Relaxed structures from a DFT study of interstitial H near the interface of SiO2 on Si(001) under 1.5% biaxial tension

They can include metastable forms and reference structures, such as a clean host or a free molecule. Learned potentials proposed many of the starting structures, and made any amorphous part.

A periodic cell (H7O69Si133, net moment 1 μB), relaxed in HSE06:
209
Lattice="11.0519 0 0 0 11.0519 0 0.5807 0.1501 29.684" pbc="T T T"
O 2.859 8.303 0.2
O 8.442 2.737 0.301
Si 1.701 7.2 0.642
Si 1.319 1.267 0.734
Si 4.468 4.181 0.668
Si 3.981 9.436 0.664
Si 7.353 1.594 0.797
Si 7.596 7.497 0.8
Si 9.306 9.245 0.752
Si 9.564 3.807 0.883
Si 2.885 5.503 1.878
Si 5.675 8.325 1.946
Si 8.45 5.593 1.988
Si 0.098 8.319 1.978
Si 2.858 11.053 2
Si 5.757 2.811 2.068
Si 8.425 11.005 2.088
Si 0.055 2.628 2.177
Si 4.289 1.394 3.317
Si 1.516 4.133 3.304
Si 4.306 6.869 3.272
Si 7.082 4.224 3.401
Si 9.865 6.883 3.37
Si 1.468 9.689 3.362
Si 6.955 9.704 3.392
Si 9.778 1.269 3.509
Si 2.901 8.266 4.624
Si 5.622 0.033 4.729
Si 2.901 2.769 4.663
Si 8.421 2.769 4.729
Si 0.172 5.502 4.703
Si 5.655 5.553 4.718
Si 8.407 8.284 4.664
Si 0.132 10.992 4.806
Si 1.521 1.386 6.04
Si 9.832 4.129 6.048
Si 4.273 4.15 6.028
Si 1.546 6.897 6.022
Si 4.244 9.662 6.018
Si 7.017 1.406 6.061
Si 7.05 6.933 6.06
Si 9.761 9.618 6.09
Si 0.145 2.75 7.393
Si 5.644 2.782 7.38
Si 2.905 5.523 7.382
Si 8.441 5.514 7.37
Si 11.187 8.239 7.378
Si 5.639 8.315 7.382
Si 2.881 11.045 7.367
Si 8.395 11.059 7.398
H 8.326 8.342 8.366
Si 4.245 1.405 8.687
Si 9.794 1.38 8.736
Si 1.549 4.11 8.72
Si 7.051 4.143 8.713
Si 9.886 6.803 8.735
Si 4.275 6.917 8.73
Si 1.499 9.655 8.7
Si 6.953 9.746 8.75
Si 5.667 5.516 10.043
Si 8.435 8.239 9.982
Si 11.193 11.04 10.046
Si 5.571 0.09 10.069
Si 2.917 2.753 10.057
Si 8.41 2.766 10.079
Si 11.245 5.442 10.068
Si 2.877 8.302 10.063
Si 9.776 9.642 11.325
Si 1.542 1.362 11.385
Si 6.969 1.426 11.418
Si 4.305 4.138 11.402
Si 9.821 4.131 11.418
Si 1.53 6.864 11.39
Si 7.043 6.9 11.37
Si 4.229 9.734 11.397
Si 5.651 8.343 12.639
Si 8.329 10.992 12.627
Si 11.22 2.73 12.702
Si 2.954 5.524 12.735
Si 11.12 8.202 12.666
Si 5.641 2.815 12.841
Si 8.443 5.533 12.753
Si 2.877 11.079 12.815
Si 9.742 1.309 13.874
Si 1.577 4.11 14.04
Si 4.339 6.989 14.024
Si 1.436 9.568 13.974
Si 6.98 9.658 14.058
Si 4.258 1.431 14.221
Si 7.066 4.222 14.171
Si 9.798 6.89 14.151
Si 11.019 10.901 15.203
Si 8.511 2.701 15.313
Si 2.852 8.276 15.34
Si 11.263 5.455 15.386
Si 8.357 8.306 15.439
Si 5.823 5.836 15.468
Si 5.668 11.056 15.476
Si 3.069 3.024 15.57
O 1.02 0.869 15.934
Si 10.26 3.682 16.556
Si 7.382 1.165 16.699
Si 4.247 4.702 16.671
Si 1.797 6.637 16.693
Si 4.091 9.742 16.676
Si 9.496 9.895 16.684
Si 0.812 2.035 17.036
O 2.328 2.628 17.028
Si 7.002 7.225 17.044
O 3.028 5.679 17.22
O 8.455 11.07 17.206
H 3.191 10.672 17.414
O 5.078 4.061 17.92
H 9.832 4.075 17.914
O 6.854 2.064 17.958
O 1.016 7.283 17.972
O 10.103 9.098 17.985
Si 5.481 8.652 18.169
O 11.369 1.283 18.377
Si 6.394 3.462 18.636
O 7.626 4.532 18.659
O 9.65 6.55 18.732
Si 10.723 7.782 18.712
Si 8.08 6.093 18.908
O 6.085 9.944 19.008
O 4.899 7.631 19.325
Si 11.118 1.238 19.966
O 5.933 3.135 20.133
O 11.159 8.262 20.194
O 9.526 1.177 20.32
O 0.744 2.575 20.542
O 7.825 6.348 20.505
Si 5.793 10.522 20.498
O 0.708 10.901 20.526
O 4.831 0.765 20.555
O 3.352 2.9 20.788
Si 4.695 7.778 20.93
Si 4.837 2.325 20.994
O 1.752 4.974 21.141
O 7.212 10.987 21.094
Si 11.095 9.561 21.159
O 3.173 7.331 21.253
O 5.05 9.322 21.315
Si 8.753 0.233 21.402
Si 1.901 3.351 21.355
O 9.531 9.869 21.451
O 5.665 6.816 21.786
Si 7.137 6.179 21.969
Si 2.438 6.128 22.053
O 7.056 4.624 22.442
O 5.342 2.533 22.517
O 0.798 9.237 22.542
O 8.843 0.968 22.826
O 1.666 2.898 22.881
O 3.576 5.328 22.878
O 1.392 6.756 23.106
O 7.901 7.011 23.133
Si 6.299 3.521 23.371
H 2.086 3.372 23.603
Si 0.709 8.102 23.686
O 10.232 7.777 24.02
O 7.311 2.577 24.21
Si 8.216 1.232 24.278
O 5.389 4.341 24.429
Si 4.015 5.178 24.411
Si 8.771 7.31 24.467
O 7.347 10.966 24.714
O 1.432 8.62 25.021
O 2.795 4.328 25.073
O 4.209 6.636 25.062
O 9.473 1.511 25.261
O 8.896 5.923 25.312
O 8.143 8.514 25.377
O 5.621 8.895 25.48
H 2.901 10.628 25.497
Si 7.043 9.68 25.671
O 0.817 2.742 25.899
Si 2.236 9.483 26.13
Si 4.699 7.728 26.154
Si 10.371 2.272 26.364
Si 2.094 3.627 26.353
O 9.581 3.658 26.725
O 3.382 8.479 26.746
Si 9.156 5.234 26.755
O 3.225 2.698 27.036
O 5.457 4.164 27.155
O 1.196 10.063 27.241
O 7.021 10.327 27.167
O 1.661 4.812 27.348
O 5.547 6.863 27.25
O 10.607 1.157 27.534
O 5.441 1.452 27.499
O 10.368 6.067 27.47
O 7.765 5.375 27.568
Si 4.674 2.859 27.734
Si 6.176 5.471 27.819
Si 6.245 0.232 28.224
Si 11.277 10.896 28.242
Si 0.616 5.569 28.312
O 10.164 9.882 28.866
O 1.44 6.766 29.027
O 5.204 10.344 29.04
H 7.89 7.393 29.053
O 7.323 0.947 29.189
O 4.484 3.188 29.309
H 2.481 2.344 29.447
O 11.107 4.492 29.365
O 5.902 5.397 29.421
O 1.043 0.325 29.545

A periodic cell (H13O138Si266, charge +1), relaxed in HSE06:
417
Lattice="11.0519 11.0519 0 -11.0519 11.0519 0 0.5807 0.1501 29.684" pbc="T T T"
O -8.194 8.316 0.185
O 2.859 8.313 0.185
O -2.602 2.744 0.286
O -2.606 13.797 0.287
Si 1.699 7.211 0.619
Si -7.068 9.446 0.643
Si 3.983 9.446 0.641
Si -6.584 15.236 0.65
Si 4.464 15.239 0.647
Si 1.7 18.265 0.619
Si -1.753 9.251 0.725
Si -9.732 12.325 0.715
Si 1.316 12.327 0.709
Si -1.747 20.302 0.733
Si -3.463 7.502 0.775
Si -3.695 12.652 0.776
Si 7.358 12.653 0.774
Si -3.459 18.552 0.782
Si -1.483 3.817 0.864
Si -1.486 14.869 0.864
Si 2.882 5.509 1.856
Si -5.378 8.332 1.927
Si 5.673 8.33 1.926
Si 2.882 16.565 1.856
Si -2.604 5.603 1.965
Si 0.089 8.33 1.952
Si -8.187 11.066 1.981
Si 2.861 11.067 1.973
Si -5.295 13.864 2.05
Si 5.757 13.867 2.042
Si -2.606 16.65 1.973
Si 0.097 19.383 1.961
Si -2.624 11.011 2.068
Si 8.431 11.013 2.07
Si 0.066 2.643 2.158
Si 0.063 13.696 2.156
Si -6.751 6.877 3.246
Si 4.3 6.874 3.245
Si 1.52 4.143 3.29
Si -1.186 6.889 3.348
Si -9.578 9.701 3.337
Si 1.459 9.706 3.321
Si -6.759 12.452 3.303
Si 4.286 12.46 3.29
Si 1.517 15.198 3.286
Si -1.183 17.939 3.347
Si -3.977 4.237 3.367
Si -4.096 9.713 3.37
Si 6.953 9.716 3.366
Si -3.975 15.279 3.379
Si -1.27 12.337 3.48
Si 9.785 12.335 3.483
Si -8.148 8.278 4.606
Si -2.643 8.291 4.643
Si 2.878 8.272 4.582
Si 2.9 13.832 4.647
Si -2.644 19.344 4.634
Si -2.625 2.795 4.691
Si 0.173 5.51 4.689
Si -5.406 5.558 4.687
Si -5.426 11.091 4.716
Si 5.618 11.098 4.701
Si -8.148 13.829 4.651
Si -2.632 13.828 4.709
Si -5.41 16.604 4.692
Si 0.173 16.563 4.69
Si 0.136 11.01 4.773
Si 0.145 22.064 4.779
Si -1.221 4.139 6.033
Si -4.012 6.929 6.021
Si 1.545 6.909 6.007
Si -6.801 9.664 6.003
Si 4.205 9.683 5.961
Si -9.523 12.446 6.033
Si -4.025 12.461 6.046
Si 1.516 12.452 6.02
Si 7.01 12.496 6.013
Si -6.777 15.206 6.021
Si -1.222 15.187 6.029
Si 4.271 15.215 6.01
Si -4.006 17.983 6.015
Si 1.551 17.959 6.004
Si -1.273 20.679 6.044
Si -1.277 9.637 6.051
Si -2.622 5.527 7.346
Si 5.581 8.295 7.299
Si 8.441 11.117 7.324
Si -2.633 16.564 7.35
Si 0.149 2.762 7.387
Si 2.907 5.535 7.377
Si -5.402 8.31 7.363
Si 0.132 8.263 7.356
Si -8.159 11.05 7.361
Si -2.641 11.058 7.378
Si 2.868 11.054 7.356
Si -5.4 13.834 7.374
Si 0.139 13.808 7.389
Si 5.648 13.854 7.371
Si 2.91 16.59 7.38
Si 0.15 19.322 7.359
Si 6.788 9.928 8.494
Si 1.531 4.142 8.722
Si -1.238 6.886 8.699
Si 4.278 6.924 8.738
Si -4.033 9.69 8.72
Si 1.491 9.666 8.697
Si -6.78 12.443 8.69
Si -1.252 12.427 8.735
Si 9.805 12.447 8.745
Si 4.236 12.476 8.667
Si -3.997 15.194 8.715
Si 1.541 15.179 8.711
Si 7.051 15.215 8.709
Si -1.166 17.866 8.674
Si 4.291 17.974 8.729
Si 1.513 20.715 8.702
H 7.638 8.875 9.345
Si 0.138 5.509 10.049
Si -2.636 8.271 10.013
Si -5.421 11.092 10.05
Si 2.871 8.308 10.062
Si 0.132 11.033 10.066
Si 5.565 11.158 10.078
Si -8.129 13.814 10.058
Si -2.635 13.815 10.084
Si 2.912 13.821 10.07
Si 8.414 13.839 10.079
Si 0.176 16.521 10.072
Si -5.365 16.576 10.055
Si 5.686 16.59 10.065
Si 2.892 19.357 10.068
Si 0.152 22.092 10.054
Si -2.396 19.086 10.245
Si -1.232 4.154 11.42
Si -3.984 6.915 11.408
Si 1.519 6.875 11.394
Si -1.276 9.631 11.366
Si -6.798 9.729 11.399
Si 4.239 9.718 11.398
Si 9.832 9.665 11.42
Si -9.501 12.421 11.391
Si 1.546 12.409 11.39
Si -4.068 12.465 11.421
Si 6.991 12.485 11.419
Si -6.738 15.196 11.409
Si -1.228 15.181 11.426
Si 4.319 15.2 11.407
Si 1.539 17.924 11.398
Si -4.003 17.895 11.477
Si 0.174 2.744 12.701
Si 2.952 5.528 12.738
Si 0.081 8.213 12.701
Si -5.395 8.339 12.672
Si 5.658 8.345 12.678
Si -2.707 11 12.66
Si 8.332 11.005 12.667
Si 0.18 13.782 12.714
Si 0.111 19.249 12.732
Si -2.607 5.535 12.786
Si -8.155 11.081 12.817
Si 2.892 11.079 12.823
Si -5.401 13.862 12.849
Si -2.589 16.54 12.829
Si 2.961 16.575 12.751
Si 5.649 13.869 12.854
Si -1.299 12.372 13.899
Si 9.755 12.381 13.891
Si 4.333 6.986 14.041
Si 1.458 9.572 13.996
Si 4.341 18.041 14.046
Si 1.477 20.63 14.012
Si 1.583 4.111 14.052
Si -4.063 9.665 14.081
Si 6.988 9.664 14.089
Si 1.586 15.159 14.057
Si -1.241 6.89 14.174
Si -6.786 12.484 14.232
Si 4.267 12.484 14.231
Si -3.983 15.243 14.219
Si 7.076 15.27 14.194
Si -1.235 17.933 14.192
Si -0.013 10.911 15.221
Si 11.038 10.915 15.216
Si 8.524 13.756 15.342
Si 0.225 5.455 15.408
Si 2.862 8.279 15.37
Si -2.522 13.743 15.359
Si 0.233 16.499 15.422
Si 2.873 19.329 15.381
Si -5.22 5.839 15.487
Si 5.829 5.839 15.483
Si -2.682 8.312 15.458
Si 8.37 8.31 15.463
Si -5.373 11.062 15.499
Si 5.675 11.064 15.502
Si 3.075 3.026 15.583
Si 3.08 14.078 15.589
O 1.038 0.9 15.921
O 1.046 11.945 15.925
Si -0.779 3.689 16.584
Si -0.774 14.733 16.596
Si 4.256 4.703 16.687
Si 1.807 6.636 16.717
Si 4.099 9.75 16.698
Si -6.944 9.753 16.705
Si -1.537 9.897 16.705
Si 9.516 9.902 16.702
Si -3.658 12.209 16.73
Si 7.395 12.218 16.72
Si 4.261 15.756 16.693
Si 1.813 17.689 16.724
O 2.341 2.637 17.046
Si 0.826 2.041 17.051
Si -4.038 7.229 17.058
Si 7.007 7.228 17.058
Si 0.833 13.085 17.055
O 2.347 13.683 17.05
O 3.038 5.678 17.239
O -2.585 11.062 17.231
O 8.47 11.071 17.219
O 3.043 16.73 17.246
H -7.854 10.681 17.433
H 3.193 10.681 17.426
H -1.203 4.083 17.941
O -5.961 15.104 17.924
O 5.092 15.105 17.933
O 1.028 7.279 17.995
O -0.927 9.098 17.999
O -4.188 13.11 17.985
O 6.869 13.116 17.978
H -1.191 15.128 17.956
O 1.028 18.333 17.998
O -0.925 20.156 17.996
Si -5.553 8.659 18.189
Si 5.49 8.659 18.186
O 0.33 1.262 18.374
O 0.335 12.305 18.377
O -3.414 4.535 18.667
O -1.393 6.553 18.745
Si -0.317 7.782 18.735
Si -4.647 14.513 18.652
Si 6.409 14.514 18.655
O -3.415 15.585 18.659
O -1.397 17.609 18.737
Si -0.319 18.837 18.733
Si -2.963 6.096 18.92
Si -2.965 17.145 18.916
O -4.947 9.95 19.022
O 6.096 9.951 19.018
O -6.14 7.636 19.336
O 4.906 7.636 19.333
Si 0.077 1.236 19.966
Si 0.081 12.286 19.969
O -5.111 14.201 20.149
O 0.115 8.264 20.215
O 5.947 14.191 20.15
O 0.108 19.317 20.215
O -1.512 12.229 20.318
O 9.536 12.23 20.315
O 0.755 2.581 20.522
O -3.228 6.354 20.511
Si -5.247 10.531 20.512
Si 5.802 10.53 20.51
O -10.333 10.904 20.536
O 0.722 10.903 20.543
O 0.758 13.633 20.52
O -3.227 17.401 20.507
O -6.209 11.826 20.558
O 4.838 11.823 20.562
O -7.693 13.958 20.792
O 3.362 13.961 20.79
Si -6.351 7.787 20.942
Si 4.7 7.784 20.94
Si -6.209 13.385 21.004
Si 4.843 13.383 21.005
O 1.756 4.982 21.132
O -3.829 10.997 21.107
O 7.221 10.996 21.101
O 1.757 16.035 21.129
Si 0.054 9.566 21.178
Si 0.051 20.62 21.176
Si 1.903 3.358 21.347
O 3.176 7.34 21.255
O -5.995 9.332 21.323
O 5.058 9.328 21.322
Si 1.905 14.412 21.345
O 3.176 18.394 21.254
Si -2.286 11.294 21.409
Si 8.763 11.296 21.407
O -1.51 9.877 21.466
O 9.54 9.88 21.468
O -5.384 6.824 21.797
O 5.668 6.819 21.792
Si 2.443 6.132 22.05
Si -3.913 6.184 21.976
Si -3.912 17.234 21.973
Si 2.443 17.185 22.047
O -3.992 4.629 22.446
O -3.989 15.679 22.446
O -5.708 13.589 22.528
O 5.343 13.589 22.529
O 0.81 9.241 22.559
O 0.81 20.295 22.555
O -2.194 12.041 22.825
O 8.851 12.046 22.822
O 1.653 2.906 22.871
O 3.583 5.331 22.87
O 1.656 13.959 22.869
O 3.582 16.383 22.868
O 1.398 6.755 23.108
O -3.145 7.019 23.133
O 1.398 17.808 23.105
O -3.145 18.073 23.128
Si -4.747 14.579 23.377
Si 6.302 14.58 23.378
H 2.083 3.372 23.593
H 2.082 14.427 23.591
Si 0.717 8.098 23.694
Si 0.717 19.152 23.691
O -0.813 7.772 24.023
O -0.813 18.826 24.02
O -3.736 13.635 24.217
O 7.314 13.638 24.219
Si -2.829 12.291 24.276
Si 8.22 12.293 24.275
Si 4.018 5.185 24.404
O -5.658 15.405 24.431
O 5.391 15.406 24.431
Si 4.016 16.239 24.403
Si -2.276 7.313 24.467
Si -2.276 18.366 24.463
O -3.697 10.968 24.7
O 7.353 10.97 24.698
O 1.435 8.61 25.034
O 1.436 19.664 25.031
O 2.797 4.331 25.061
O 4.206 6.644 25.056
O 2.794 15.389 25.061
O 4.205 17.699 25.052
O -2.161 5.922 25.307
O -1.577 12.564 25.265
O 9.475 12.565 25.262
O -2.162 16.975 25.302
O -2.9 8.518 25.376
O 8.151 8.519 25.372
O -5.424 8.899 25.463
O 5.628 8.898 25.465
H -8.154 10.632 25.482
H 2.898 10.631 25.481
Si -4.003 9.683 25.657
Si 7.048 9.684 25.655
O 0.82 2.744 25.888
O 0.818 13.802 25.886
Si -6.347 7.737 26.141
Si 4.705 7.736 26.144
Si -8.808 9.488 26.126
Si 2.244 9.488 26.127
Si 2.096 3.632 26.338
Si 2.096 14.686 26.338
Si -0.676 2.276 26.359
Si -0.676 13.331 26.359
O -1.464 3.662 26.724
Si -1.895 5.236 26.748
O -7.655 8.492 26.744
O 3.396 8.492 26.745
O -1.467 14.716 26.722
Si -1.895 16.291 26.744
O -7.826 13.756 27.024
O 3.226 13.754 27.017
O -5.592 15.223 27.146
O 5.459 15.222 27.145
O -5.496 6.869 27.235
O 5.555 6.87 27.24
O 1.211 10.074 27.244
O -4.028 10.332 27.154
O 7.026 10.334 27.151
O 1.21 21.122 27.243
O 1.661 4.817 27.332
O 1.665 15.868 27.339
O -0.436 1.165 27.532
O -0.685 6.076 27.46
O -0.433 12.223 27.534
O -5.608 12.513 27.482
O 5.444 12.513 27.487
O -0.68 17.13 27.45
O -3.283 5.374 27.568
O -3.281 16.433 27.566
Si -6.377 13.917 27.719
Si 4.672 13.917 27.718
Si -4.872 16.531 27.808
Si 6.178 16.53 27.805
Si 0.226 10.902 28.232
Si 11.281 10.9 28.234
Si -4.804 11.293 28.203
Si 6.25 11.291 28.203
Si 0.62 5.58 28.292
Si 0.619 16.635 28.292
O -0.894 9.885 28.842
O 10.164 9.883 28.849
O 1.446 6.778 29.003
H -3.173 7.396 29.03
O -5.847 10.356 29.023
O 5.21 10.352 29.022
O 1.442 17.833 29.005
H -3.166 18.447 29.036
O -3.727 12.008 29.171
O 7.329 12.004 29.171
O -6.57 14.243 29.296
O 4.473 14.247 29.294
H 2.474 2.339 29.412
O 0.065 4.508 29.356
H 2.463 13.391 29.4
O 0.054 15.566 29.353
O -5.149 16.454 29.411
O 5.897 16.457 29.408
O -10.021 11.374 29.554
O 1.024 11.371 29.556
